Relaxed structures from a DFT study of interstitial H near the interface of HfO2/SiO2 on Si(110)

They can include metastable forms and reference structures, such as a clean host or a free molecule. Learned potentials proposed many of the starting structures, and made any amorphous part.

A periodic cell (H5Hf34O130Si122, net moment 1 μB), relaxed in r2SCAN:
291
Lattice="10.8885 0 0 0 11.549 0 -0.6497 0.8591 35.8661" pbc="T T T"
Si 2.401 5.838 0.157
Si 6.756 3.964 0.341
Si 8.014 6.003 0.262
Si 1.186 7.9 0.296
Si 6.702 7.975 0.267
Si 2.551 9.862 0.253
Si 7.896 10.035 0.351
Si 6.491 0.378 0.522
Si 2.592 2.129 0.464
Si 8.094 2.052 0.526
Si 1.106 3.928 0.534
Si 1.234 0.222 0.564
Si 3.923 5.956 2.076
Si 5.299 7.903 2.188
Si 3.884 9.797 2.232
Si 5.356 4.067 2.272
Si 9.338 5.977 2.258
Si 10.728 7.912 2.268
Si 9.329 9.847 2.273
Si 5.179 0.203 2.402
Si 9.435 2.096 2.421
Si 3.933 2.179 2.374
Si 10.696 4.052 2.443
Si 10.765 0.166 2.454
Si 2.591 5.983 4.113
Si 6.641 0.181 4.244
Si 6.663 4.07 4.227
Si 8.013 5.993 4.204
Si 1.188 7.888 4.204
Si 6.617 7.888 4.165
Si 2.566 9.791 4.206
Si 7.996 9.802 4.217
Si 1.246 0.184 4.309
Si 7.987 2.116 4.264
Si 2.544 2.156 4.268
Si 1.206 4.086 4.306
Si 5.29 4.061 6.138
Si 3.915 5.976 6.096
Si 9.361 5.986 6.141
Si 5.283 7.888 6.103
Si 3.937 9.81 6.134
Si 5.282 0.196 6.155
Si 10.724 0.191 6.168
Si 3.937 2.134 6.159
Si 9.369 2.127 6.186
Si 10.725 4.066 6.223
Si 10.744 7.891 6.152
Si 9.361 9.807 6.152
Si 1.23 0.191 8.04
Si 6.612 7.888 8.038
Si 6.635 0.202 8.077
Si 2.579 2.129 8.081
Si 8.004 2.129 8.116
Si 1.214 4.048 8.146
Si 6.641 4.051 8.068
Si 2.584 5.962 8.074
Si 7.993 5.983 8.05
Si 1.232 7.901 8.069
Si 2.589 9.82 8.077
Si 7.979 9.807 8.075
Si 9.418 5.996 9.918
Si 10.702 11.727 9.881
Si 3.898 2.136 10.034
Si 9.409 2.122 10.027
Si 5.316 4.027 10.017
Si 3.922 5.931 10.042
Si -0.133 7.918 9.98
Si 5.254 7.885 9.966
Si 3.916 9.826 10.046
Si 9.354 9.815 9.989
Si 5.276 11.752 9.997
Si -0.157 4.072 10.079
Si 6.862 4.019 11.822
Si 8.098 5.996 11.816
Si 6.709 7.875 11.795
Si 1.126 11.732 11.767
Si 2.37 2.169 11.861
Si 1.249 7.869 11.891
Si 6.678 11.77 11.878
Si 8.121 2.056 12.002
Si 2.551 5.942 12
Si 2.529 9.845 11.989
Si 8.042 9.82 11.96
Si 1.033 4.071 12.138
Si 5.375 4.098 13.542
Si 5.159 0.443 13.63
Si 3.832 2.342 13.612
Si 5.392 8.005 13.696
Si -0.118 11.709 13.724
Si 4.074 6.008 13.816
Si 9.29 5.998 13.824
Si -0.06 7.781 13.807
Si 4.111 9.925 13.766
Si 9.503 9.685 13.864
Si 9.236 1.895 14.138
Si 10.453 3.992 14.168
O 1.254 11.846 14.688
H 5.866 0.717 14.883
H 8.294 6.216 14.91
O 6.373 8.326 14.976
O 3.284 2.782 15.141
O 5.634 3.95 15.212
O 0.862 7.799 15.205
O 3.508 5.476 15.306
O 8.77 9.329 15.307
O 8.256 1.475 15.426
O 3.876 9.708 15.393
O 0.275 4.232 15.666
Si 4.108 4.031 15.859
Si 7.286 9.225 15.954
O 6.854 10.786 16.116
Si 1.266 11.528 16.264
O 0.444 10.142 16.411
Si 7.627 0.574 16.648
Si 0.945 8.613 16.593
Si 3.465 9.912 16.922
O 0.51 1.145 17.023
O 2.711 11.35 16.954
Si -0.114 4.503 17.204
O 2.441 8.676 17.214
O 4.058 3.921 17.447
O 9.419 5.39 17.354
O 7.2 8.496 17.376
O 6.546 1.403 17.552
O -0.024 8.002 17.703
O 8.8 11.629 17.658
O 10.428 3.167 18.04
O 1.079 5.253 18.006
O 4.555 9.928 18.118
Si 0.492 1.931 18.412
Si 8.657 5.759 18.711
O 7.065 5.887 18.652
O 1.955 2.313 19.014
Si 6.531 1.804 19.133
O 8.998 7.333 19.172
Hf 6.872 7.941 19.21
Si 10.501 7.995 19.258
O 7.323 3.172 19.351
Hf 3.671 3.716 19.365
Hf 9.147 11.132 19.518
Si 1.263 5.528 19.617
O -0.096 1.02 19.656
O 4.79 7.91 19.683
Si 4.251 9.489 19.674
O 5.021 2.058 19.771
O 2.848 5.574 19.858
O 7.744 9.621 19.92
O 7.292 0.622 19.999
O 0.595 6.964 20.015
O 10.411 9.444 19.978
O 9.02 4.984 20.088
O 2.753 9.814 20.133
O 0.593 4.328 20.466
O 5.036 4.785 20.518
Hf 7.014 4.562 20.735
O 5.258 10.13 20.762
O 6.726 6.725 21.027
Hf 1.619 1.491 21.09
O 3.007 2.977 21.156
Hf 4.501 6.644 21.436
Hf 6.932 10.786 21.631
O 9.071 11.282 21.564
O 3.184 12.05 21.794
Hf 10.109 4.614 21.915
Hf 4.595 2.128 22.011
O 3.112 7.979 22.031
O 0.737 11.216 22.016
O 6.407 3.062 22.064
O 9.541 7.471 22.059
Hf 2.5 10.011 22.143
Hf 10.009 9.43 22.244
O 8.101 5.018 22.526
O 5.657 12.02 22.633
O 9.454 2.837 22.693
O 7.814 9.249 22.659
O 1.021 2.181 22.846
O 3.405 5.59 22.82
Hf 7.761 7.139 22.831
O 0.526 5.547 22.941
O 0.958 8.778 22.924
O 5.625 7.417 23.101
Hf 10.167 0.862 23.255
Hf 1.768 6.976 23.449
Hf 7.594 2.895 23.745
O 3.753 2.911 23.751
O 3.786 10.048 23.757
O 8.23 0.928 23.864
O 9.872 10.442 23.964
O 5.97 4.697 24.444
Hf 4.002 4.858 24.571
Hf 4.856 8.498 24.596
O 6.277 10.133 24.617
Hf 4.991 11.702 24.588
O 8.4 6.657 24.72
O 6.054 1.903 24.774
Hf 1.924 2.315 24.774
O 3.31 7.166 24.839
O 0.211 1.145 25.021
O 3.171 0.776 25.277
O 2.051 4.3 25.288
O 0.607 6.787 25.301
Hf 8.249 10.437 25.276
O 7.962 3.52 25.646
Hf 7.178 5.477 25.984
O 5.856 7.079 25.961
Hf 9.78 7.515 26.068
O -0.197 9.32 26.364
O 8.927 11.847 26.448
O 4.576 9.261 26.591
O 5.378 11.824 26.646
Hf 6.438 2.4 26.724
O 3.836 5.455 26.66
Hf 1.637 5.718 26.844
O 1.634 2.034 26.883
O 7.511 9.633 26.997
Hf -0.084 11.964 27.011
O 4.4 2.594 27.15
O 8.583 6.256 27.294
Hf 3.311 0.788 27.425
O 6.203 4.335 27.372
Hf 4.468 7.351 27.439
O 1.832 10.884 27.419
O 0.091 4.541 27.529
O 2.475 7.605 27.606
O 0.012 7.176 27.903
Hf 1.004 9.055 27.906
Hf 5.875 10.17 27.863
Hf 4.352 4.198 28.39
O -0.411 1.656 28.465
O 6.842 1.792 28.528
O 2.41 4.562 28.473
O -0.447 10.444 28.615
Hf 1.015 2.99 28.659
Hf 9.756 5.635 28.897
O 5.454 8.499 28.913
O 4.876 6.07 29.019
O 4.408 11.431 29.008
O 2.671 1.811 29.253
O 8.03 11.375 29.56
O 8.219 4.638 29.707
Si 7.324 1.238 29.948
Si 9.433 10.63 29.852
O 0.168 4.302 30.099
O 1.496 9.11 30.176
O 4.673 3.308 30.292
O 8.941 9.19 30.293
O 9.739 6.787 30.529
H 0.96 9.861 30.491
Hf 4.142 1.133 30.568
O 8.38 2.221 30.649
Hf 5.335 7.204 30.608
O 6.07 0.969 30.923
O -0.519 11.344 30.98
Si 8.163 3.778 31.064
O 7.19 7.414 31.127
Si 8.737 7.862 31.167
O 3.886 8.401 31.205
Si 2.337 8.481 31.522
O 0.382 2.275 31.611
Si 0.036 3.872 31.666
Si 5.171 4.054 31.693
O 4.776 5.598 31.698
O 6.772 3.927 31.869
O 1.734 7.039 31.89
O 9.387 4.121 32.1
O 3.304 11.751 32.101
Si -0.244 0.871 32.153
O 1.11 4.622 32.621
O 9.063 8.32 32.691
O 2.003 9.508 32.706
O 4.42 3.101 32.801
O 9.265 1.107 32.948
O 0.876 11.79 33.121
Si 1.265 6.152 33.16
Si 2.304 11.044 33.154
O -0.203 6.561 33.666
Si 9.586 7.665 34.049
Si 4.354 3.058 34.43
O 2.265 6.388 34.437
Si 8.955 1.155 34.523
O 2.777 10.96 34.711
O 8.393 6.918 34.843
O 8.135 2.496 34.929
O 2.81 3.061 34.915
O 5.11 4.411 34.939
H 5.146 8.812 34.943
O 8.185 11.327 34.918
O 5.039 1.691 34.992
O -0.607 8.815 34.957
O -0.507 1.268 35.235
H -0.495 4.601 35.268

A periodic cell (H5Hf34O130Si122, charge -1), relaxed in r2SCAN:
291
Lattice="10.8885 0 0 0 11.549 0 -0.6497 0.8591 35.8661" pbc="T T T"
Si 2.374 5.822 0.199
Si 8.002 5.998 0.277
Si 1.146 7.878 0.345
Si 6.693 7.974 0.268
Si 2.498 9.832 0.318
Si 7.888 10.04 0.334
Si 6.746 3.96 0.374
Si 6.48 0.381 0.527
Si 8.094 2.045 0.53
Si 2.573 2.116 0.485
Si 1.214 0.21 0.606
Si 1.082 3.913 0.563
Si 3.911 5.95 2.101
Si 5.29 7.898 2.198
Si 5.346 4.062 2.304
Si 9.311 5.967 2.284
Si 10.693 7.9 2.304
Si 3.868 9.787 2.264
Si 9.305 9.845 2.278
Si 5.168 0.194 2.412
Si 9.409 2.092 2.443
Si 3.923 2.172 2.39
Si 10.736 0.166 2.481
Si 10.671 4.045 2.467
Si 2.575 5.979 4.13
Si 7.991 5.985 4.226
Si 1.17 7.883 4.224
Si 6.601 7.882 4.176
Si 2.55 9.785 4.231
Si 7.976 9.799 4.223
Si 1.23 0.178 4.325
Si 6.62 0.175 4.259
Si 2.529 2.149 4.279
Si 7.962 2.11 4.282
Si 1.191 4.08 4.321
Si 6.642 4.064 4.258
Si 3.896 5.974 6.112
Si 5.265 7.884 6.112
Si 5.263 0.191 6.168
Si 10.708 0.186 6.18
Si 3.916 2.129 6.171
Si 9.352 2.122 6.196
Si 5.266 4.057 6.159
Si 10.71 4.06 6.235
Si 9.346 5.981 6.155
Si 10.727 7.887 6.167
Si 3.918 9.805 6.155
Si 9.344 9.804 6.157
Si 6.596 7.884 8.042
Si 1.212 11.736 8.049
Si 6.617 0.199 8.088
Si 2.561 2.124 8.091
Si 7.986 2.126 8.122
Si 6.623 4.047 8.081
Si 2.565 5.96 8.085
Si 7.975 5.979 8.06
Si 1.214 7.898 8.081
Si 2.572 9.817 8.093
Si 7.961 9.804 8.079
Si 1.197 4.044 8.155
Si 9.4 5.993 9.925
Si 10.682 11.724 9.884
Si 3.883 2.133 10.04
Si 9.391 2.12 10.029
Si 5.3 4.024 10.026
Si 3.906 5.928 10.048
Si -0.153 7.916 9.985
Si 5.237 7.882 9.967
Si 9.335 9.813 9.994
Si 5.261 11.749 10.009
Si -0.174 4.069 10.084
Si 3.901 9.823 10.057
Si 6.848 4.018 11.826
Si 8.083 5.994 11.822
Si 6.695 7.873 11.79
Si 1.108 11.729 11.765
Si 2.35 2.166 11.86
Si 1.233 7.865 11.888
Si 6.661 11.769 11.891
Si 8.106 2.055 12
Si 2.535 5.939 12.001
Si 2.508 9.842 11.992
Si 8.024 9.819 11.965
Si 1.016 4.07 12.139
Si 5.356 4.095 13.539
Si 5.134 0.44 13.637
Si 3.812 2.341 13.607
Si 5.376 8.004 13.686
Si -0.132 11.711 13.721
Si 4.058 6.007 13.813
Si 9.277 5.999 13.829
Si -0.072 7.782 13.802
Si 4.089 9.92 13.764
Si 9.491 9.685 13.862
Si 9.222 1.898 14.13
Si 10.441 3.992 14.167
O 1.247 11.85 14.674
H 5.816 0.716 14.904
H 8.283 6.217 14.916
O 6.367 8.329 14.952
O 3.262 2.784 15.133
O 5.615 3.946 15.207
O 0.86 7.808 15.191
O 3.492 5.476 15.302
O 8.764 9.321 15.304
O 8.225 1.48 15.4
O 3.859 9.69 15.39
O 0.27 4.229 15.659
Si 4.089 4.029 15.856
Si 7.276 9.219 15.944
O 6.846 10.782 16.096
Si 1.26 11.538 16.251
O 0.435 10.153 16.395
Si 7.61 0.576 16.63
Si 0.929 8.621 16.581
Si 3.451 9.91 16.919
O 2.706 11.353 16.937
O 0.508 1.161 17.002
Si -0.119 4.506 17.198
O 2.419 8.681 17.214
O 9.413 5.391 17.337
O 4.04 3.915 17.439
O 7.182 8.477 17.354
O 6.522 1.402 17.524
O 8.795 11.647 17.625
O -0.058 8.011 17.672
O 10.421 3.171 18.033
O 1.073 5.264 17.988
O 4.546 9.925 18.107
Si 0.483 1.932 18.403
O 7.057 5.884 18.618
Si 8.646 5.756 18.695
O 1.944 2.313 19.002
Si 6.515 1.798 19.11
O 8.989 7.328 19.16
Hf 6.856 7.931 19.198
Si 10.486 8 19.233
O 7.314 3.164 19.32
Hf 3.662 3.716 19.365
Hf 9.125 11.132 19.493
O -0.103 1.009 19.632
Si 1.265 5.548 19.598
O 5.009 2.055 19.746
O 4.778 7.894 19.654
Si 4.242 9.473 19.663
O 2.849 5.58 19.834
O 7.729 9.624 19.861
O 7.266 0.608 19.964
O 0.604 6.991 19.981
O 10.394 9.445 19.954
O 9.008 4.981 20.069
O 2.748 9.81 20.119
O 0.587 4.369 20.46
O 5.036 4.782 20.495
Hf 7.012 4.547 20.716
O 5.257 10.098 20.75
O 6.727 6.715 20.998
Hf 1.627 1.457 21.073
O 3.006 2.96 21.139
Hf 4.505 6.638 21.433
O 9.047 11.29 21.522
Hf 6.932 10.758 21.617
O 3.196 12.032 21.785
Hf 10.113 4.671 21.916
Hf 4.603 2.12 21.999
O 6.408 3.064 22.038
O 3.1 7.964 21.998
O 0.74 11.196 21.974
O 9.576 7.419 22.079
Hf 2.507 9.996 22.14
Hf 10.015 9.421 22.218
O 8.09 5.021 22.521
O 7.83 9.186 22.558
O 5.679 12.017 22.593
O 9.47 2.88 22.66
O 1.033 2.159 22.817
O 3.42 5.575 22.797
Hf 7.759 7.115 22.815
O 0.964 8.779 22.936
O 0.553 5.532 22.98
O 5.629 7.403 23.084
Hf 10.155 0.882 23.226
Hf 1.798 6.976 23.454
O 3.763 2.9 23.719
Hf 7.598 2.929 23.737
O 3.808 10.019 23.737
O 8.255 0.988 23.878
O 9.803 10.483 23.866
O 5.999 4.694 24.426
Hf 4.031 4.836 24.55
Hf 4.909 8.499 24.615
O 6.328 10.125 24.554
Hf 5.009 11.684 24.554
O 6.06 1.905 24.733
Hf 1.921 2.294 24.745
O 8.354 6.747 24.749
O 3.35 7.138 24.813
O 0.2 1.135 24.997
O 3.159 0.76 25.226
O 2.08 4.283 25.259
O 0.69 6.815 25.339
Hf 8.311 10.538 25.403
O 7.979 3.528 25.632
Hf 7.162 5.442 26.022
O 5.877 7.077 25.975
O 9.791 9.245 25.998
Hf 9.817 7.36 26.122
O 8.887 12.03 26.486
O 3.889 5.423 26.626
O 4.544 9.244 26.568
O 5.378 11.822 26.569
Hf 6.45 2.336 26.714
Hf 1.756 5.693 26.805
O 1.598 2.046 26.858
O 7.406 9.759 27.003
O 4.405 2.584 27.08
Hf -0.083 12.061 27.058
O 8.589 6.145 27.33
Hf 3.296 0.796 27.376
O 6.226 4.278 27.386
Hf 4.471 7.326 27.444
O 1.734 10.85 27.36
O 0.149 4.656 27.549
O 2.466 7.574 27.586
Hf 5.777 10.188 27.895
O -0.094 7.392 27.966
Hf 1.118 9.051 28.273
Hf 4.394 4.119 28.439
O -0.39 1.74 28.509
O 6.775 1.707 28.523
O 2.466 4.593 28.463
O -0.514 10.445 28.479
Hf 1.066 3.051 28.675
O 5.418 8.477 28.895
O 4.353 11.415 28.855
Hf 9.774 5.645 28.969
O 4.888 6.035 29.005
O 2.735 1.929 29.178
O 7.979 11.291 29.552
O 8.289 4.549 29.711
Si 9.439 10.632 29.803
Si 7.181 1.113 29.963
O 0.219 4.335 30.121
O 1.618 8.85 30.099
O 4.724 3.346 30.311
O 9.102 9.161 30.29
H 2.536 11.219 30.455
Hf 3.905 0.916 30.605
O 9.737 6.736 30.625
Hf 5.349 7.196 30.608
O 8.2 2.124 30.697
O 5.905 12.282 30.85
O 10.306 11.45 30.887
Si 8.145 3.697 31.075
O 7.212 7.48 31.078
Si 8.765 7.882 31.188
O 3.978 8.405 31.273
Si 2.396 8.515 31.491
O 0.443 2.277 31.597
Si 0.061 3.863 31.681
Si 5.185 4.075 31.707
O 4.805 5.627 31.724
O 6.791 3.972 31.906
O 1.814 7.076 31.984
Si -0.212 0.864 32.11
O 9.396 4.022 32.088
O 3.469 11.998 32.512
O 1.095 4.644 32.654
O 9.028 8.328 32.73
O 2.124 9.569 32.67
O 4.42 3.187 32.845
O 9.315 1.131 32.949
O 0.872 11.756 33.092
Si 1.285 6.175 33.191
Si 2.347 11.087 33.195
O -0.188 6.59 33.699
Si 9.576 7.667 34.073
Si 4.327 3.073 34.447
Si 8.975 1.154 34.51
O 2.258 6.357 34.507
O 2.698 10.91 34.795
O 8.152 2.493 34.945
O 2.781 3.055 34.94
O 8.396 6.895 34.872
O 8.179 11.335 34.908
O 5.022 1.715 35.021
O 5.06 4.421 35.017
H 5.129 8.8 34.953
O 10.243 8.815 35.008
O -0.506 1.241 35.263
H -0.517 4.598 35.294

A periodic cell (H5Hf34O130Si122, charge -1), relaxed in r2SCAN:
291
Lattice="10.8885 0 0 0 11.549 0 -0.6497 0.8591 35.8661" pbc="T T T"
Si 2.349 5.847 0.135
Si 6.724 7.932 0.227
Si 2.491 9.865 0.226
Si 8.03 5.945 0.314
Si 1.122 7.902 0.269
Si 7.884 10.011 0.344
Si 6.73 3.937 0.359
Si 6.473 0.352 0.52
Si 8.073 2.028 0.536
Si 2.56 2.135 0.472
Si 1.067 3.934 0.517
Si 1.2 0.23 0.564
Si 3.89 5.953 2.056
Si 5.296 7.884 2.152
Si 3.863 9.775 2.193
Si 5.321 4.059 2.277
Si 9.299 5.966 2.321
Si 10.693 7.899 2.267
Si 9.294 9.832 2.28
Si 5.15 0.187 2.394
Si 10.719 0.161 2.443
Si 9.399 2.092 2.436
Si 3.907 2.168 2.377
Si 10.664 4.044 2.438
Si 2.566 5.977 4.101
Si 6.607 0.171 4.241
Si 6.626 4.065 4.234
Si 7.976 5.986 4.245
Si 1.161 7.88 4.194
Si 6.583 7.88 4.155
Si 2.547 9.778 4.179
Si 7.962 9.793 4.219
Si 1.22 0.169 4.288
Si 2.516 2.144 4.266
Si 7.948 2.11 4.269
Si 1.182 4.077 4.295
Si 5.254 4.055 6.14
Si 3.883 5.972 6.09
Si 5.25 7.884 6.093
Si 10.719 7.886 6.146
Si 3.904 9.804 6.121
Si 9.333 9.801 6.148
Si 5.252 0.189 6.152
Si 10.7 0.182 6.153
Si 3.905 2.126 6.158
Si 9.342 2.119 6.18
Si 10.7 4.059 6.215
Si 9.336 5.981 6.16
Si 6.584 7.885 8.028
Si 1.2 11.736 8.03
Si 6.607 0.198 8.072
Si 2.55 2.124 8.079
Si 7.978 2.125 8.109
Si 1.186 4.044 8.139
Si 6.613 4.046 8.065
Si 2.555 5.959 8.068
Si 7.965 5.98 8.06
Si 1.204 7.899 8.063
Si 2.561 9.818 8.068
Si 7.952 9.803 8.07
Si 9.39 5.994 9.923
Si 10.674 11.726 9.871
Si 3.872 2.135 10.03
Si 9.381 2.121 10.019
Si 5.29 4.025 10.013
Si 3.895 5.929 10.035
Si -0.161 7.917 9.973
Si 5.227 7.884 9.955
Si 3.889 9.825 10.038
Si 9.326 9.814 9.985
Si 5.251 11.751 9.994
Si -0.183 4.07 10.073
Si 6.836 4.021 11.818
Si 8.073 5.997 11.82
Si 6.684 7.875 11.782
Si 1.099 11.733 11.756
Si 2.345 2.169 11.857
Si 1.225 7.868 11.879
Si 6.65 11.77 11.877
Si 8.094 2.057 11.992
Si 2.529 5.942 11.995
Si 2.5 9.845 11.979
Si 8.015 9.822 11.956
Si 1.008 4.073 12.131
Si 5.349 4.096 13.538
Si 5.126 0.44 13.628
Si 3.804 2.343 13.608
Si 5.369 8.008 13.682
Si -0.141 11.72 13.714
Si 4.052 6.008 13.813
Si 9.269 6.006 13.826
Si -0.081 7.79 13.795
Si 4.08 9.921 13.757
Si 9.483 9.694 13.854
Si 9.21 1.904 14.124
Si 10.431 3.998 14.162
O 1.234 11.868 14.672
H 5.823 0.707 14.888
H 8.278 6.224 14.917
O 6.362 8.344 14.946
O 3.259 2.785 15.136
O 5.611 3.948 15.206
O 0.851 7.82 15.185
O 3.488 5.476 15.303
O 8.757 9.336 15.299
O 8.22 1.488 15.401
O 3.853 9.69 15.384
O 0.257 4.232 15.657
Si 4.086 4.03 15.861
Si 7.27 9.232 15.941
O 6.842 10.794 16.107
Si 1.258 11.55 16.248
O 0.431 10.166 16.39
Si 7.608 0.589 16.636
Si 0.921 8.633 16.575
Si 3.446 9.914 16.914
O 2.707 11.36 16.925
O 0.518 1.17 17.015
Si -0.125 4.512 17.197
O 2.41 8.69 17.211
O 9.405 5.394 17.341
O 7.178 8.486 17.35
O 4.04 3.918 17.445
O 6.522 1.415 17.533
O 8.796 11.664 17.63
O -0.066 8.024 17.667
O 10.427 3.179 18.04
O 1.068 5.275 17.981
O 4.537 9.93 18.106
Si 0.493 1.944 18.414
O 7.054 5.899 18.626
Si 8.643 5.767 18.699
O 1.951 2.327 19.018
Si 6.515 1.814 19.119
O 8.989 7.34 19.16
Hf 6.858 7.948 19.196
Si 10.486 8.012 19.23
O 7.311 3.183 19.326
Hf 3.671 3.725 19.377
Hf 9.131 11.15 19.497
O -0.096 1.023 19.643
Si 1.266 5.557 19.591
O 4.785 7.917 19.672
Si 4.242 9.494 19.668
O 5.013 2.066 19.763
O 2.849 5.584 19.828
O 10.398 9.46 19.949
O 7.732 9.641 19.86
O 7.274 0.629 19.974
O 0.606 7.001 19.973
O 9.007 4.995 20.076
O 2.751 9.831 20.134
O 0.587 4.378 20.457
O 5.039 4.802 20.511
Hf 7.012 4.561 20.727
O 5.258 10.135 20.747
O 6.73 6.731 21.005
Hf 1.632 1.478 21.092
O 3.016 2.975 21.159
Hf 4.519 6.662 21.454
O 9.056 11.31 21.526
Hf 6.933 10.783 21.618
O 3.201 12.05 21.801
Hf 10.118 4.679 21.915
Hf 4.603 2.13 22.035
O 6.414 3.068 22.047
O 3.113 7.987 22.007
O 0.748 11.213 21.988
O 9.582 7.449 22.063
Hf 10.028 9.442 22.209
Hf 2.524 10.014 22.159
O 8.099 5.037 22.529
O 7.834 9.215 22.557
O 5.679 12.02 22.631
O 9.481 2.887 22.665
O 3.423 5.592 22.809
Hf 7.767 7.148 22.801
O 1.047 2.168 22.85
O 0.973 8.798 22.939
O 0.555 5.551 22.971
O 5.64 7.442 23.098
Hf 10.171 0.893 23.245
Hf 1.805 6.991 23.454
O 3.763 2.917 23.749
Hf 7.611 2.936 23.736
O 3.825 10.039 23.766
O 8.267 1.004 23.896
O 9.808 10.489 23.868
O 5.99 4.726 24.415
Hf 4.024 4.877 24.579
O 6.354 10.134 24.586
Hf 5.046 11.685 24.608
O 8.372 6.805 24.733
Hf 4.918 8.514 24.654
O 6.057 1.922 24.751
Hf 1.949 2.3 24.781
O 3.365 7.155 24.812
O 0.219 1.121 25.022
O 3.2 0.758 25.28
O 2.096 4.284 25.306
O 0.718 6.813 25.325
Hf 8.336 10.519 25.403
O 7.982 3.551 25.625
Hf 7.182 5.49 25.982
O 5.876 7.097 25.992
O 9.86 9.274 26.013
Hf 9.853 7.382 26.114
O 8.887 12.002 26.504
O 4.606 9.293 26.624
Hf 6.443 2.392 26.715
O 3.88 5.47 26.669
O 5.438 11.848 26.662
O 1.628 2.008 26.88
Hf 1.74 5.73 26.859
O 7.434 9.676 26.985
O 4.392 2.592 27.144
Hf -0.075 12.008 27.063
O 6.204 4.34 27.316
O 8.608 6.174 27.293
Hf 3.31 0.782 27.424
O 1.754 10.825 27.426
O 0.167 4.617 27.54
Hf 4.516 7.383 27.504
O 2.514 7.601 27.619
O 0.013 7.323 27.91
Hf 5.906 10.207 27.976
Hf 1.152 9.035 28.318
Hf 4.42 4.204 28.42
O -0.388 1.701 28.488
O 2.478 4.566 28.497
O 10.344 10.36 28.501
O 6.724 1.962 28.593
Hf 1.049 3.04 28.663
Hf 9.735 5.632 28.968
O 4.976 6.059 29.024
O 5.456 8.522 28.956
O 4.359 11.44 29
O 2.655 1.808 29.238
O 7.892 11.409 29.301
O 8.23 4.558 29.701
Si 9.272 10.59 29.72
Si 7.26 1.24 29.915
O 0.174 4.272 30.118
O 1.865 8.976 30.088
O 8.583 9.239 30.175
O 4.646 3.288 30.318
O 9.744 6.78 30.485
Hf 4.103 1.133 30.582
O 8.363 2.15 30.641
Hf 5.517 7.184 30.664
O 10.099 11.448 30.812
O 6.036 0.906 30.91
O 7.36 7.333 31.025
Si 8.158 3.712 31.065
Si 8.958 8.032 31.264
O 4.109 8.372 31.397
Si 2.515 8.438 31.497
O 0.357 2.235 31.638
H -0.572 8.686 31.587
Si 0.025 3.835 31.688
Si 5.179 4.028 31.712
O 4.85 5.574 31.723
O 6.772 3.823 31.877
O 1.889 6.981 31.859
Si -0.361 0.818 32.05
O 9.37 4.069 32.103
O 3.217 11.793 32.094
O 1.063 4.63 32.642
O 2.118 9.426 32.71
O 4.403 3.083 32.816
O 9.204 1.099 32.936
O 8.556 8.185 32.921
O 0.728 11.599 32.951
Si 1.254 6.191 33.104
Si 2.213 10.988 33.08
O -0.213 6.687 33.531
Si 9.496 7.645 34.073
Si 4.327 3.04 34.439
O 2.209 6.384 34.437
Si 8.962 1.15 34.512
O 2.641 11.021 34.666
O 2.785 3.047 34.932
H 5.158 8.767 34.914
O 5.014 1.673 35.002
O 8.147 2.486 34.959
O 5.083 4.389 34.961
O 10.209 8.829 34.953
O 8.206 11.329 34.955
O 8.582 6.734 35.074
O -0.471 1.269 35.174
H -0.51 4.603 35.234
